Relaxed surfaces of ZnSb2O4 (P42/mbc)

Miller indices refer to the conventional cell with roughly a = 8.5 Å, c = 5.9 Å. A slab's termination, or an adsorbate's site, needn't be the most stable one. Unless it was free, the lattice is the bulk crystal's, which may come from another functional.

A (110) slab (32 O, 16 Sb and 8 Zn atoms), relaxed in r2SCAN+rVV10:
56
Lattice="5.9245 0 0 0 11.985 0 0 0 27.9595" pbc="T T F"
O 1.481 2.996 7.071
O 4.443 2.996 7.071
Sb 0 2.095 7.972
Sb 2.962 3.898 7.972
O 2.962 2.7 9.542
O 0 3.292 9.542
Sb 0 6.009 9.882
Sb 2.962 11.968 9.882
O 2.962 7.652 10.702
O 0 10.326 10.702
O 1.488 0.82 10.936
O 4.437 0.82 10.936
Zn 1.481 2.996 10.906
Zn 4.443 2.996 10.906
O 1.475 5.172 10.936
O 4.45 5.172 10.936
O 0 7.602 11.032
O 2.962 10.375 11.032
Zn 1.481 8.989 11.056
Zn 4.443 8.989 11.056
Sb 2.962 6.102 11.883
Sb 0 11.876 11.883
O 0 2.722 12.347
O 2.962 3.271 12.347
O 1.481 8.989 13.172
O 4.443 8.989 13.172
Sb 2.962 2.038 13.829
Sb 0 3.954 13.829
Sb 0 8.031 14.13
Sb 2.962 9.947 14.13
O 1.481 2.996 14.788
O 4.443 2.996 14.788
O 2.962 8.714 15.613
O 0 9.263 15.613
Sb 0 0.109 16.076
Sb 2.962 5.884 16.076
O 2.962 1.61 16.927
Zn 1.481 2.996 16.903
Zn 4.443 2.996 16.903
O 0 4.383 16.927
O 1.475 6.813 17.023
O 4.45 6.813 17.023
O 1.488 11.165 17.023
O 4.437 11.165 17.023
Zn 1.481 8.989 17.053
Zn 4.443 8.989 17.053
O 0 1.659 17.258
O 2.962 4.333 17.258
Sb 2.962 0.017 18.078
Sb 0 5.976 18.078
O 0 8.693 18.417
O 2.962 9.285 18.417
Sb 2.962 8.087 19.987
Sb 0 9.89 19.987
O 1.481 8.989 20.889
O 4.443 8.989 20.889

A (100) slab (32 O, 16 Sb and 8 Zn atoms), relaxed in r2SCAN+rVV10:
56
Lattice="5.9245 0 0 0 8.4747 0 0 0 32.4817" pbc="T T F"
O 1.481 6.564 6.861
O 4.443 6.564 6.861
Sb 0 5.295 6.981
Sb 2.962 6.749 8.118
O 2.962 4.872 8.727
O 0 5.259 8.955
Zn 1.479 4.341 9.937
Zn 4.445 4.341 9.937
O 0 3.117 10.654
O 2.962 3.432 11.054
Sb 2.962 1.495 11.252
O 1.474 5.853 11.402
O 4.451 5.853 11.402
Sb 0 7.206 11.355
O 1.474 1.569 12.584
O 4.45 1.569 12.584
Sb 0 2.919 12.585
Sb 2.962 5.832 12.736
O 2.962 7.763 12.923
O 0 7.384 13.289
Zn 1.477 0.092 14.124
Zn 4.448 0.092 14.124
O 0 1.271 14.948
O 2.962 0.884 15.324
Sb 2.962 2.824 15.517
Sb 0 5.689 15.599
O 1.483 7.027 15.622
O 4.441 7.027 15.622
Sb 0 1.452 16.883
O 1.483 2.789 16.859
O 4.441 2.789 16.859
Sb 2.962 7.062 16.965
O 2.962 5.122 17.158
O 0 5.508 17.534
Zn 1.477 4.329 18.358
Zn 4.448 4.329 18.358
O 0 3.146 19.193
O 2.962 3.526 19.559
Sb 2.962 1.594 19.746
O 1.474 5.807 19.898
O 4.45 5.807 19.898
Sb 0 7.156 19.897
O 1.474 1.616 21.08
O 4.451 1.616 21.08
Sb 0 2.968 21.127
Sb 2.962 5.732 21.23
O 2.962 7.67 21.428
O 0 7.354 21.828
Zn 1.479 0.104 22.545
Zn 4.445 0.104 22.545
O 0 1.022 23.527
O 2.962 0.635 23.754
Sb 2.962 2.511 24.363
Sb 0 1.057 25.5
O 1.481 2.327 25.621
O 4.443 2.327 25.621

A (210) slab (48 O, 24 Sb and 12 Zn atoms), relaxed in r2SCAN+rVV10 with the first 48 atoms held:
84
Lattice="5.9245 0 0 0 18.95 0 0 0 29.2394" pbc="T T F"
O 1.481 2.039 11.466
O 4.443 2.039 11.466
Sb 0 11.376 11.504
O 2.962 4.429 11.969
O 0 18.237 12.042
Sb 2.962 13.208 12.115
O 2.962 18.767 12.218
O 0 4.253 12.498
Sb 2.962 2.613 12.675
Zn 1.481 5.685 12.681
Zn 4.443 5.685 12.681
Sb 2.962 8.757 12.688
O 0 7.117 12.864
O 2.962 11.553 13.144
Sb 2.962 17.112 13.248
O 0 12.083 13.321
O 2.962 6.941 13.394
O 1.481 9.331 13.897
O 4.443 9.331 13.897
Sb 0 18.944 13.858
O 1.481 17.735 14.433
O 4.443 17.735 14.433
Sb 0 8.146 14.519
Zn 1.481 11.37 14.576
Zn 4.443 11.37 14.576
Sb 0 14.594 14.633
O 1.481 5.005 14.72
O 4.443 5.005 14.72
Sb 0 3.796 15.294
O 1.481 13.409 15.256
O 4.443 13.409 15.256
O 0 10.657 15.832
O 2.962 15.799 15.759
Sb 2.962 5.628 15.905
O 2.962 11.187 16.008
O 0 15.623 16.288
Sb 2.962 1.177 16.478
Sb 2.962 13.983 16.465
Zn 1.481 17.055 16.471
Zn 4.443 17.055 16.471
O 0 18.487 16.654
O 2.962 3.973 16.934
Sb 2.962 9.532 17.038
O 0 4.503 17.111
O 2.962 18.311 17.184
Sb 0 11.364 17.648
O 1.481 1.751 17.687
O 4.443 1.751 17.687
O 1.48 0.728 7.094
O 4.444 0.728 7.094
Sb 0 18.588 7.752
Sb 2.962 1.43 8.155
O 0 0.475 9.548
O 2.962 18.933 9.5
Zn 1.474 0.04 10.823
Zn 4.451 0.04 10.823
Sb 0 3.207 10.826
O 1.48 12.575 10.978
O 4.445 12.575 10.978
O 1.473 10.138 18.219
O 4.451 10.138 18.219
Sb 0 0.609 18.358
Zn 1.481 3.78 18.393
Zn 4.444 3.78 18.393
Sb 0 6.986 18.481
O 1.48 5.789 19.074
O 4.445 5.789 19.074
O 0 2.986 19.576
O 2.962 8.115 19.659
O 2.962 3.592 19.79
O 0 8.033 20.118
Zn 1.483 9.428 20.211
Zn 4.442 9.428 20.211
Sb 2.962 6.269 20.324
O 0 10.712 20.642
Sb 2.962 12.415 20.633
Sb 2.962 1.929 20.855
O 2.962 10.487 21.027
Sb 0 3.611 21.455
O 1.48 12.884 21.816
O 4.445 12.884 21.816
O 1.48 2.464 22.012
O 4.445 2.464 22.012
Sb 0 11.715 22.336
